Relaxed structures from a DFT study of Al on Hf's site next to Al on Hf's site in HfZrO4 (Pc); polar orthorhombic phase, Hf and Zr in alternate (001) planes

They can include metastable forms, forms that only their symmetry keeps from distorting, and reference structures, such as a clean host or a free molecule. Many lattices were held, and may come from another functional. Learned potentials proposed many of the starting structures, and made any amorphous part.

A supercell with the defect (2 Al, 22 Hf, 96 O and 24 Zr atoms, charge -2), relaxed in r2SCAN:
144
Lattice="-5.2731 -10.1022 5.0861 -5.25 5.0511 -10.1482 5.2808 -5.0511 -10.1641" pbc="T T T"
Zr -0.108 -1.116 -17.884
O -1.368 0.199 -16.575
O -1.396 -4.873 -16.489
O -0.718 -2.201 -16.026
Hf 0.196 -3.855 -15.253
Hf -2.412 -1.163 -15.283
Hf -2.46 -6.214 -15.227
Al -4.925 -8.801 -15.079
O -1.192 -4.833 -13.968
O -3.806 -0.187 -14.004
O -1.176 0.187 -14.015
O -3.813 -5.228 -13.945
O 0.717 -2.815 -13.518
O -1.931 -2.155 -13.46
O -4.552 -7.931 -13.444
O -1.943 -7.223 -13.44
O -4.569 -2.87 -13.429
Zr -2.75 -8.922 -12.682
Zr -5.394 -6.265 -12.67
Zr -0.178 -6.226 -12.702
Zr -2.786 -3.842 -12.688
Zr -0.131 -1.178 -12.722
Zr -2.801 1.197 -12.722
Zr 2.458 -3.929 -12.635
O 0.91 -4.972 -11.614
O 3.412 -5.284 -11.505
O -4.03 -10.297 -11.418
O -1.396 -9.924 -11.383
O -4.093 -5.226 -11.382
O -1.551 -4.881 -11.383
O -4.033 -0.17 -11.423
O -1.412 0.21 -11.43
O -3.368 -7.893 -10.902
O -0.744 -7.246 -10.873
O -3.385 -2.822 -10.883
O 1.885 -2.83 -10.861
O -5.998 -2.203 -10.859
O -0.746 -2.197 -10.934
O -3.374 2.258 -10.922
O -5.975 -7.241 -10.841
Hf -5.069 -8.93 -10.172
Hf 0.134 -3.87 -10.164
Hf -2.446 -1.164 -10.18
Hf -2.427 -11.297 -10.122
Hf 0.215 -8.878 -10.122
Al 2.961 -6.362 -10.07
Hf -2.486 -6.235 -10.138
Hf -5.112 -3.881 -10.132
Hf -5.078 1.163 -10.143
O 1.538 -5.309 -9.092
O 4.198 -4.814 -9.077
O -3.803 -10.254 -8.898
O -1.156 -9.926 -8.856
O -3.819 -5.228 -8.858
O -6.452 -4.871 -8.85
O -1.184 -4.885 -8.879
O -3.8 -0.189 -8.894
O -6.431 0.18 -8.867
O -1.172 0.17 -8.899
O -4.546 -7.917 -8.355
O -1.92 -7.241 -8.352
O 3.346 -7.179 -8.403
O -1.903 -2.199 -8.397
O -4.521 2.195 -8.378
O -1.927 -12.277 -8.322
O 0.707 -7.941 -8.307
O -7.183 -7.232 -8.334
O -4.554 -2.874 -8.343
O 0.727 -2.926 -8.344
O -7.204 -2.189 -8.315
Zr 2.534 -3.956 -7.783
Zr -0.15 -11.349 -7.557
Zr -2.757 -8.93 -7.595
Zr 2.519 -8.876 -7.616
Zr -5.42 -6.243 -7.593
Zr -0.123 -6.234 -7.643
Zr -2.774 -3.857 -7.599
Zr -5.416 -1.199 -7.595
Zr -0.123 -1.214 -7.628
Zr -2.769 1.183 -7.611
Zr -8.123 -3.861 -7.529
O 1.257 -5.239 -6.413
O -4.043 -0.172 -6.357
O -4.046 -10.283 -6.341
O 1.22 -10.28 -6.315
O -1.402 -9.975 -6.299
O -4.056 -5.228 -6.299
O -6.741 -4.894 -6.295
O -1.402 -4.868 -6.328
O -1.394 0.178 -6.335
O -9.562 -5.035 -6.246
O -0.725 -2.216 -5.852
O -0.707 -12.484 -5.771
O -3.344 -7.899 -5.791
O 1.912 -7.899 -5.793
O -5.981 -7.254 -5.779
O -0.723 -7.26 -5.82
O 1.926 -2.872 -5.801
O -3.369 -2.829 -5.82
O -5.995 -2.209 -5.78
O -3.338 2.197 -5.817
O -8.654 -2.829 -5.733
Hf -2.405 -11.351 -5.058
Hf -5.075 -8.935 -5.08
Hf 0.175 -8.927 -5.074
Hf -2.444 -6.209 -5.055
Hf 0.203 -3.859 -5.092
Hf -2.445 -1.166 -5.075
Hf -7.728 -6.234 -5.026
Hf -5.078 -3.868 -5.037
O -3.834 -0.198 -3.858
O -3.815 -10.314 -3.815
O -1.177 -9.929 -3.79
O -9.039 -5.197 -3.8
O -3.795 -5.217 -3.765
O -6.423 -4.874 -3.776
O -1.168 -4.889 -3.811
O -1.192 0.201 -3.784
O -1.92 -2.231 -3.369
O -4.56 -7.935 -3.276
O -7.172 -7.23 -3.268
O -1.929 -7.245 -3.281
O -4.567 -2.872 -3.259
O 0.676 -2.866 -3.271
O -1.939 -12.273 -3.238
Zr -2.78 -8.937 -2.539
Zr -5.384 -6.235 -2.498
Zr -0.163 -6.234 -2.537
Zr -2.777 -3.788 -2.454
Zr -0.243 -1.162 -2.406
O -4.052 -10.302 -1.24
O -1.448 -9.918 -1.23
O -4.053 -5.192 -1.206
O -1.429 -4.889 -1.237
O -3.379 -7.887 -0.749
O -5.991 -7.269 -0.715
O -3.355 -2.723 -0.674
O -0.765 -2.263 -0.664
Hf -2.48 -11.296 0.018
Hf -5.092 -8.952 0.019
Hf -2.479 -6.237 0.032
O -3.836 -10.293 1.315
O -3.799 -5.209 1.301
O -4.553 -7.893 1.75
